Relaxed structures from a DFT study of W on Ru's site at the prismatic ⟨a⟩ edge dislocation in Ru (P63/mmc)

They can include metastable forms and reference structures, such as a clean host or a free molecule. Learned potentials proposed many of the starting structures, and made any amorphous part.

The defect in the dipole's cell (Ru647W), relaxed in PBEsol with the first 420 atoms held:
648
Lattice="36.5623 0 0 1.2785 27.9945 0 0 0 8.4954" pbc="T T T"
Ru 16.396 1.511 0.001
Ru 13.59 1.647 0.001
Ru 35.95 1.571 0.001
Ru 2.203 1.706 0.001
Ru 5.069 1.844 0.001
Ru 10.767 1.772 0.001
Ru 7.897 1.909 0.001
Ru 20.654 3.629 0.001
Ru 17.89 3.741 0.001
Ru 31.65 3.666 0.001
Ru 34.426 3.784 0.001
Ru 0.657 3.914 0.001
Ru 15.121 3.865 0.001
Ru 12.313 3.998 0.001
Ru 3.474 4.056 0.001
Ru 9.509 4.143 0.001
Ru 6.395 4.243 0.001
Ru 22.066 5.915 0.001
Ru 24.777 5.869 0.001
Ru 27.488 5.876 0.001
Ru 30.207 5.932 0.001
Ru 19.352 6 0.001
Ru 32.933 6.026 0.001
Ru 16.627 6.112 0.001
Ru 35.669 6.143 0.001
Ru 13.882 6.231 0.001
Ru 1.887 6.271 0.001
Ru 4.671 6.44 0
Ru 8.126 6.424 0.002
Ru 11.076 6.373 0.001
Ru 23.445 8.224 0.001
Ru 26.122 8.202 0.002
Ru 28.802 8.229 0.001
Ru 20.774 8.295 0.001
Ru 31.477 8.304 0.001
Ru 18.115 8.397 0.001
Ru 34.137 8.417 0.001
Ru 15.479 8.521 0.001
Ru 36.764 8.554 0.001
Ru 2.775 8.739 0.001
Ru 12.884 8.674 0.001
Ru 5.314 8.927 0
Ru 10.343 8.872 0.001
Ru 7.816 8.973 0
Ru 24.787 10.545 0.002
Ru 27.44 10.544 0.001
Ru 22.142 10.601 0.001
Ru 30.089 10.6 0.002
Ru 19.509 10.702 0.001
Ru 32.725 10.705 0.001
Ru 16.89 10.828 0.001
Ru 35.343 10.842 0.001
Ru 1.378 11.002 0.001
Ru 14.286 10.968 0.001
Ru 11.699 11.111 0
Ru 3.963 11.15 0
Ru 9.12 11.232 0
Ru 6.54 11.268 0
Ru 20.863 13.015 0.002
Ru 18.256 13.143 0.001
Ru 33.964 13.14 0.001
Ru 15.657 13.281 0.001
Ru 36.562 13.297 0.001
Ru 2.6 13.446 0.001
Ru 13.059 13.422 0.001
Ru 10.453 13.534 0
Ru 5.211 13.555 0
Ru 7.834 13.588 0
Ru 17.01 15.596 0.001
Ru 1.245 15.732 0.001
Ru 14.404 15.726 0.001
Ru 3.868 15.844 0.001
Ru 11.784 15.834 0.001
Ru 6.508 15.903 0
Ru 9.151 15.898 0
Ru 15.769 18.034 0.001
Ru 2.503 18.141 0.001
Ru 13.133 18.141 0.001
Ru 5.159 18.216 0.001
Ru 7.822 18.243 0
Ru 10.483 18.217 0.001
Ru 14.523 20.439 0.001
Ru 3.776 20.514 0.001
Ru 11.845 20.524 0.001
Ru 6.469 20.566 0.001
Ru 9.158 20.57 0.001
Ru 15.982 22.708 0.001
Ru 2.343 22.786 0.001
Ru 13.249 22.813 0.001
Ru 5.077 22.868 0.001
Ru 7.804 22.904 0.001
Ru 10.526 22.884 0.001
Ru 3.651 25.136 0.001
Ru 14.694 25.067 0.001
Ru 6.417 25.216 0.001
Ru 9.171 25.229 0.001
Ru 11.925 25.176 0.001
Ru 16.175 27.292 0.001
Ru 2.173 27.36 0.001
Ru 13.38 27.418 0.001
Ru 4.981 27.483 0.001
Ru 10.567 27.534 0.001
Ru 7.786 27.562 0.001
Ru 14.957 0.839 2.125
Ru 0.827 0.902 2.125
Ru 3.659 1.037 2.125
Ru 12.157 0.965 2.125
Ru 6.496 1.134 2.125
Ru 9.307 1.102 2.125
Ru 19.245 2.928 2.125
Ru 16.472 3.05 2.125
Ru 33.07 2.978 2.125
Ru 35.86 3.106 2.125
Ru 2.108 3.243 2.125
Ru 13.678 3.187 2.125
Ru 10.872 3.315 2.124
Ru 4.968 3.399 2.125
Ru 7.934 3.515 2.124
Ru 23.413 5.112 2.125
Ru 28.861 5.13 2.125
Ru 20.689 5.183 2.125
Ru 31.595 5.213 2.125
Ru 17.957 5.288 2.125
Ru 34.339 5.323 2.125
Ru 0.541 5.446 2.125
Ru 15.217 5.404 2.125
Ru 12.43 5.527 2.125
Ru 3.346 5.568 2.125
Ru 6.318 5.638 2.125
Ru 9.603 5.611 2.124
Ru 24.779 7.427 2.125
Ru 27.469 7.432 2.125
Ru 22.092 7.472 2.125
Ru 30.161 7.484 2.125
Ru 19.414 7.556 2.125
Ru 32.845 7.577 2.125
Ru 16.748 7.666 2.125
Ru 35.508 7.695 2.125
Ru 1.57 7.84 2.125
Ru 14.112 7.795 2.125
Ru 4.108 8.04 2.125
Ru 6.596 8.019 2.122
Ru 11.534 7.96 2.124
Ru 9.025 8.075 2.125
Ru 23.453 9.779 2.125
Ru 26.115 9.755 2.125
Ru 28.778 9.782 2.125
Ru 20.803 9.855 2.125
Ru 31.433 9.858 2.125
Ru 18.169 9.961 2.125
Ru 34.069 9.974 2.125
Ru 15.552 10.085 2.125
Ru 36.681 10.11 2.125
Ru 12.957 10.219 2.124
Ru 2.706 10.267 2.124
Ru 5.28 10.43 2.124
Ru 10.38 10.374 2.124
Ru 7.823 10.495 2.124
Ru 24.786 12.099 2.125
Ru 22.152 12.162 2.125
Ru 30.068 12.155 2.125
Ru 19.533 12.269 2.125
Ru 32.691 12.267 2.125
Ru 16.926 12.399 2.125
Ru 35.298 12.409 2.125
Ru 14.328 12.541 2.125
Ru 1.331 12.571 2.125
Ru 3.927 12.704 2.124
Ru 11.735 12.678 2.124
Ru 6.529 12.803 2.124
Ru 9.135 12.777 2.124
Ru 18.28 14.714 2.125
Ru 15.679 14.852 2.125
Ru 36.534 14.86 2.125
Ru 2.579 14.997 2.124
Ru 13.073 14.981 2.124
Ru 5.198 15.096 2.124
Ru 7.83 15.126 2.124
Ru 10.457 15.081 2.124
Ru 17.046 17.167 2.125
Ru 1.212 17.295 2.125
Ru 14.427 17.294 2.125
Ru 3.847 17.399 2.124
Ru 11.796 17.395 2.124
Ru 6.497 17.454 2.124
Ru 9.149 17.451 2.124
Ru 15.822 19.598 2.125
Ru 2.46 19.695 2.125
Ru 13.163 19.7 2.124
Ru 5.136 19.769 2.124
Ru 7.815 19.795 2.124
Ru 10.493 19.772 2.124
Ru 14.585 21.995 2.125
Ru 3.73 22.066 2.125
Ru 6.45 22.121 2.124
Ru 9.16 22.127 2.124
Ru 11.872 22.081 2.124
Ru 2.289 24.333 2.125
Ru 16.049 24.255 2.125
Ru 5.052 24.422 2.124
Ru 10.537 24.442 2.125
Ru 13.284 24.367 2.125
Ru 7.796 24.463 2.124
Ru 17.544 26.485 2.125
Ru 14.748 26.611 2.125
Ru 37.363 26.559 2.125
Ru 3.606 26.682 2.125
Ru 11.949 26.733 2.125
Ru 6.4 26.777 2.125
Ru 9.174 26.795 2.124
Ru 16.396 1.511 4.249
Ru 13.59 1.647 4.249
Ru 35.95 1.571 4.249
Ru 2.203 1.706 4.249
Ru 5.069 1.844 4.248
Ru 10.767 1.772 4.249
Ru 7.897 1.909 4.248
Ru 20.654 3.629 4.249
Ru 17.89 3.741 4.249
Ru 31.65 3.666 4.249
Ru 34.426 3.784 4.249
Ru 0.657 3.914 4.249
Ru 15.121 3.864 4.249
Ru 12.313 3.998 4.249
Ru 3.474 4.056 4.248
Ru 9.509 4.143 4.249
Ru 6.395 4.243 4.249
Ru 22.066 5.915 4.249
Ru 24.777 5.869 4.249
Ru 27.488 5.876 4.249
Ru 30.207 5.932 4.249
Ru 19.352 6 4.249
Ru 32.933 6.026 4.249
Ru 16.627 6.112 4.249
Ru 35.669 6.143 4.249
Ru 13.882 6.231 4.248
Ru 1.887 6.271 4.248
Ru 4.671 6.439 4.248
Ru 8.126 6.424 4.25
Ru 11.076 6.373 4.249
Ru 23.445 8.224 4.249
Ru 26.122 8.202 4.249
Ru 28.802 8.229 4.249
Ru 20.774 8.295 4.249
Ru 31.477 8.304 4.249
Ru 18.115 8.397 4.249
Ru 34.137 8.417 4.249
Ru 15.479 8.521 4.249
Ru 36.764 8.554 4.249
Ru 2.775 8.739 4.248
Ru 12.884 8.674 4.248
Ru 5.314 8.927 4.248
Ru 10.343 8.872 4.249
Ru 7.816 8.973 4.247
Ru 24.787 10.545 4.249
Ru 27.44 10.544 4.249
Ru 22.142 10.601 4.249
Ru 30.089 10.6 4.249
Ru 19.509 10.702 4.249
Ru 32.725 10.705 4.249
Ru 16.89 10.828 4.249
Ru 35.343 10.842 4.249
Ru 1.378 11.002 4.248
Ru 14.286 10.968 4.249
Ru 11.699 11.111 4.248
Ru 3.963 11.15 4.248
Ru 9.12 11.232 4.248
Ru 6.54 11.268 4.248
Ru 20.863 13.015 4.249
Ru 18.256 13.143 4.249
Ru 33.964 13.14 4.249
Ru 15.657 13.281 4.249
Ru 36.562 13.297 4.249
Ru 2.6 13.446 4.248
Ru 13.059 13.422 4.248
Ru 10.453 13.534 4.248
Ru 5.211 13.555 4.248
Ru 7.834 13.588 4.248
Ru 17.01 15.596 4.249
Ru 1.245 15.732 4.248
Ru 14.404 15.726 4.248
Ru 3.868 15.844 4.248
Ru 11.784 15.834 4.248
Ru 6.508 15.903 4.248
Ru 9.151 15.898 4.248
Ru 15.769 18.034 4.249
Ru 2.503 18.141 4.248
Ru 13.133 18.141 4.248
Ru 5.159 18.216 4.248
Ru 7.822 18.243 4.248
Ru 10.483 18.217 4.248
Ru 14.523 20.439 4.248
Ru 3.776 20.514 4.248
Ru 11.845 20.524 4.248
Ru 6.469 20.566 4.248
Ru 9.158 20.57 4.248
Ru 15.982 22.708 4.249
Ru 2.343 22.786 4.249
Ru 13.249 22.813 4.248
Ru 5.077 22.868 4.248
Ru 7.804 22.904 4.248
Ru 10.526 22.884 4.248
Ru 3.651 25.136 4.249
Ru 14.694 25.067 4.249
Ru 6.417 25.216 4.248
Ru 9.171 25.229 4.248
Ru 11.925 25.176 4.248
Ru 16.175 27.292 4.249
Ru 2.173 27.36 4.249
Ru 13.38 27.418 4.249
Ru 4.981 27.483 4.249
Ru 10.567 27.534 4.248
Ru 7.786 27.562 4.248
Ru 14.957 0.839 6.372
Ru 0.827 0.902 6.372
Ru 3.659 1.037 6.372
Ru 12.157 0.965 6.373
Ru 6.496 1.134 6.372
Ru 9.307 1.102 6.372
Ru 19.245 2.928 6.373
Ru 16.472 3.05 6.373
Ru 33.07 2.978 6.373
Ru 35.86 3.106 6.372
Ru 2.108 3.243 6.372
Ru 13.678 3.187 6.373
Ru 10.872 3.315 6.372
Ru 4.968 3.399 6.372
Ru 7.934 3.515 6.372
Ru 23.413 5.112 6.373
Ru 28.861 5.13 6.373
Ru 20.689 5.183 6.373
Ru 31.595 5.213 6.373
Ru 17.957 5.288 6.373
Ru 34.339 5.323 6.372
Ru 0.541 5.446 6.372
Ru 15.217 5.404 6.373
Ru 12.43 5.527 6.373
Ru 3.346 5.568 6.373
Ru 6.318 5.638 6.373
Ru 9.602 5.611 6.372
Ru 24.779 7.427 6.373
Ru 27.469 7.432 6.373
Ru 22.092 7.472 6.373
Ru 30.161 7.484 6.373
Ru 19.414 7.556 6.373
Ru 32.845 7.577 6.372
Ru 16.748 7.666 6.373
Ru 35.508 7.695 6.373
Ru 1.57 7.84 6.373
Ru 14.112 7.795 6.372
Ru 4.108 8.04 6.372
Ru 6.596 8.019 6.37
Ru 11.534 7.96 6.372
Ru 9.025 8.075 6.372
Ru 23.453 9.779 6.373
Ru 26.115 9.755 6.373
Ru 28.778 9.782 6.373
Ru 20.803 9.855 6.373
Ru 31.433 9.858 6.373
Ru 18.169 9.961 6.373
Ru 34.069 9.974 6.373
Ru 15.552 10.085 6.372
Ru 36.681 10.11 6.372
Ru 12.957 10.219 6.372
Ru 2.706 10.267 6.372
Ru 5.28 10.43 6.371
Ru 10.38 10.374 6.372
Ru 7.823 10.495 6.371
Ru 24.786 12.099 6.373
Ru 22.152 12.162 6.373
Ru 30.068 12.155 6.373
Ru 19.533 12.269 6.373
Ru 32.691 12.267 6.373
Ru 16.926 12.399 6.372
Ru 35.298 12.409 6.372
Ru 14.328 12.541 6.372
Ru 1.331 12.571 6.372
Ru 3.927 12.704 6.372
Ru 11.735 12.678 6.372
Ru 6.529 12.803 6.371
Ru 9.135 12.777 6.371
Ru 18.28 14.714 6.372
Ru 15.679 14.852 6.372
Ru 36.534 14.86 6.372
Ru 2.579 14.997 6.372
Ru 13.073 14.981 6.372
Ru 5.198 15.096 6.371
Ru 7.83 15.126 6.372
Ru 10.457 15.081 6.371
Ru 17.046 17.167 6.372
Ru 1.212 17.295 6.372
Ru 14.427 17.294 6.372
Ru 3.847 17.399 6.372
Ru 11.796 17.395 6.372
Ru 6.497 17.454 6.372
Ru 9.149 17.451 6.372
Ru 15.822 19.598 6.372
Ru 2.46 19.695 6.372
Ru 13.163 19.7 6.372
Ru 5.136 19.769 6.372
Ru 7.815 19.795 6.372
Ru 10.493 19.772 6.372
Ru 14.585 21.995 6.372
Ru 3.73 22.066 6.372
Ru 6.45 22.121 6.372
Ru 9.16 22.127 6.372
Ru 11.872 22.081 6.372
Ru 2.289 24.333 6.372
Ru 16.049 24.255 6.372
Ru 5.052 24.422 6.372
Ru 10.537 24.442 6.372
Ru 13.284 24.367 6.372
Ru 7.796 24.463 6.372
Ru 17.544 26.485 6.372
Ru 14.748 26.611 6.372
Ru 37.363 26.559 6.372
Ru 3.606 26.682 6.372
Ru 11.949 26.733 6.372
Ru 6.4 26.777 6.372
Ru 9.174 26.795 6.372
Ru 24.767 1.211 0.001
Ru 27.54 1.229 0.001
Ru 21.984 1.268 0.001
Ru 30.337 1.319 0.001
Ru 19.192 1.382 0.001
Ru 33.139 1.438 0.001
Ru 26.142 3.54 0.001
Ru 23.4 3.556 0.001
Ru 28.889 3.578 0.001
Ru 23.478 12.913 0.001
Ru 26.106 12.87 0.001
Ru 28.739 12.901 0.002
Ru 31.357 13 0.001
Ru 24.803 15.218 0.002
Ru 27.407 15.192 0.002
Ru 22.202 15.317 0.001
Ru 30.009 15.29 0.002
Ru 32.606 15.428 0.001
Ru 19.608 15.451 0.001
Ru 35.2 15.589 0.001
Ru 26.11 17.5 0.002
Ru 23.556 17.615 0.001
Ru 28.66 17.555 0.002
Ru 31.23 17.729 0.002
Ru 20.979 17.773 0.001
Ru 18.385 17.91 0.001
Ru 33.816 17.888 0.001
Ru 36.429 18.025 0.001
Ru 24.906 19.935 0.001
Ru 22.398 20.024 0.002
Ru 27.349 19.97 0.002
Ru 29.824 19.968 0.001
Ru 19.826 20.198 0.001
Ru 32.366 20.154 0.001
Ru 17.19 20.329 0.001
Ru 34.989 20.303 0.001
Ru 1.091 20.423 0.001
Ru 24.411 22.383 0.002
W 27.577 22.424 0.001
Ru 30.553 22.428 0.001
Ru 21.512 22.468 0.001
Ru 18.731 22.589 0.001
Ru 33.394 22.552 0.001
Ru 36.152 22.675 0.001
Ru 25.941 24.549 0.002
Ru 29.013 24.62 0.001
Ru 23.101 24.664 0.002
Ru 31.813 24.748 0.001
Ru 20.258 24.808 0.001
Ru 17.471 24.943 0.001
Ru 34.643 24.893 0.001
Ru 37.429 25.019 0.001
Ru 24.621 26.926 0.001
Ru 27.444 26.873 0.001
Ru 21.789 27.022 0.001
Ru 30.29 26.984 0.001
Ru 33.109 27.092 0.001
Ru 18.981 27.156 0.001
Ru 35.923 27.228 0.001
Ru 26.154 0.444 2.125
Ru 23.365 0.48 2.127
Ru 28.962 0.529 2.126
Ru 20.56 0.575 2.125
Ru 31.767 0.637 2.125
Ru 17.764 0.702 2.125
Ru 34.579 0.77 2.125
Ru 22.011 2.824 2.125
Ru 24.77 2.774 2.125
Ru 27.522 2.788 2.126
Ru 30.291 2.865 2.125
Ru 26.135 5.096 2.125
Ru 27.429 12.094 2.126
Ru 26.102 14.407 2.126
Ru 28.726 14.442 2.126
Ru 23.484 14.46 2.125
Ru 31.337 14.55 2.125
Ru 20.877 14.572 2.125
Ru 33.937 14.701 2.125
Ru 27.395 16.732 2.124
Ru 24.816 16.759 2.126
Ru 29.975 16.84 2.125
Ru 22.238 16.882 2.126
Ru 19.649 17.025 2.125
Ru 32.558 16.997 2.125
Ru 35.156 17.155 2.125
Ru 26.117 19.02 2.125
Ru 23.592 19.116 2.124
Ru 28.631 19.055 2.126
Ru 21.051 19.316 2.126
Ru 31.164 19.253 2.124
Ru 33.735 19.442 2.125
Ru 18.458 19.473 2.125
Ru 36.362 19.582 2.125
Ru 22.871 21.612 2.117
Ru 29.138 21.576 2.134
Ru 32.04 21.718 2.123
Ru 20.068 21.763 2.126
Ru 17.314 21.883 2.125
Ru 34.82 21.855 2.126
Ru 1.002 21.973 2.125
Ru 24.456 23.833 2.123
Ru 27.527 23.832 2.135
Ru 30.456 23.926 2.124
Ru 21.633 23.995 2.123
Ru 18.823 24.128 2.126
Ru 33.275 24.084 2.124
Ru 36.072 24.213 2.126
Ru 26.013 26.118 2.128
Ru 23.188 26.22 2.125
Ru 28.896 26.175 2.126
Ru 20.349 26.345 2.124
Ru 31.723 26.291 2.125
Ru 34.553 26.425 2.125
Ru 25.953 21.577 2.164
Ru 24.769 1.208 4.249
Ru 27.539 1.226 4.249
Ru 21.982 1.27 4.249
Ru 30.339 1.321 4.249
Ru 19.192 1.383 4.249
Ru 33.139 1.439 4.249
Ru 26.142 3.539 4.249
Ru 23.4 3.556 4.249
Ru 28.89 3.578 4.249
Ru 23.478 12.913 4.249
Ru 26.106 12.87 4.249
Ru 28.738 12.901 4.249
Ru 31.357 13 4.249
Ru 24.802 15.217 4.249
Ru 27.408 15.196 4.249
Ru 22.201 15.317 4.249
Ru 30.01 15.289 4.249
Ru 32.606 15.427 4.249
Ru 19.609 15.452 4.249
Ru 35.2 15.589 4.249
Ru 26.113 17.506 4.249
Ru 23.557 17.616 4.249
Ru 28.658 17.562 4.25
Ru 31.23 17.729 4.249
Ru 20.979 17.773 4.249
Ru 18.385 17.91 4.249
Ru 33.817 17.889 4.249
Ru 36.43 18.025 4.249
Ru 24.911 19.926 4.248
Ru 22.402 20.03 4.249
Ru 29.827 19.956 4.249
Ru 19.826 20.199 4.249
Ru 32.365 20.153 4.249
Ru 17.189 20.329 4.249
Ru 34.988 20.303 4.249
Ru 1.091 20.423 4.249
Ru 24.367 22.384 4.25
Ru 27.575 22.432 4.248
Ru 30.563 22.428 4.249
Ru 21.522 22.468 4.249
Ru 18.728 22.589 4.249
Ru 33.386 22.552 4.249
Ru 36.154 22.675 4.249
Ru 25.958 24.517 4.249
Ru 29.004 24.608 4.249
Ru 23.092 24.673 4.249
Ru 31.813 24.749 4.249
Ru 20.262 24.806 4.249
Ru 17.47 24.943 4.248
Ru 34.641 24.891 4.249
Ru 37.429 25.02 4.249
Ru 24.618 26.918 4.249
Ru 27.445 26.873 4.249
Ru 21.789 27.023 4.249
Ru 30.291 26.979 4.249
Ru 33.107 27.091 4.249
Ru 18.982 27.155 4.249
Ru 35.923 27.227 4.249
Ru 27.349 19.974 4.251
Ru 25.953 21.577 6.335
Ru 26.154 0.444 6.373
Ru 23.365 0.48 6.371
Ru 28.962 0.529 6.371
Ru 20.56 0.575 6.373
Ru 31.767 0.637 6.372
Ru 17.764 0.702 6.372
Ru 34.579 0.77 6.372
Ru 22.011 2.824 6.373
Ru 24.77 2.774 6.372
Ru 27.522 2.788 6.372
Ru 30.291 2.865 6.373
Ru 26.135 5.096 6.372
Ru 27.429 12.095 6.373
Ru 26.102 14.407 6.372
Ru 28.726 14.442 6.372
Ru 23.484 14.46 6.373
Ru 31.337 14.55 6.373
Ru 20.877 14.572 6.373
Ru 33.937 14.701 6.373
Ru 27.396 16.732 6.375
Ru 24.815 16.759 6.372
Ru 29.975 16.84 6.373
Ru 22.238 16.882 6.372
Ru 19.649 17.025 6.373
Ru 32.558 16.997 6.373
Ru 35.156 17.155 6.373
Ru 26.116 19.02 6.373
Ru 23.592 19.116 6.373
Ru 28.631 19.054 6.372
Ru 21.051 19.316 6.372
Ru 31.164 19.253 6.374
Ru 33.734 19.443 6.373
Ru 18.458 19.473 6.373
Ru 36.362 19.582 6.373
Ru 22.871 21.612 6.38
Ru 29.137 21.576 6.365
Ru 32.039 21.718 6.375
Ru 20.068 21.763 6.372
Ru 17.314 21.883 6.373
Ru 34.82 21.855 6.372
Ru 1.002 21.973 6.373
Ru 24.456 23.833 6.375
Ru 27.527 23.832 6.362
Ru 30.456 23.926 6.374
Ru 21.633 23.995 6.374
Ru 18.823 24.128 6.372
Ru 33.275 24.084 6.374
Ru 36.071 24.213 6.372
Ru 26.013 26.118 6.37
Ru 23.188 26.22 6.373
Ru 28.896 26.175 6.372
Ru 20.349 26.345 6.373
Ru 31.723 26.291 6.372
Ru 34.553 26.425 6.373
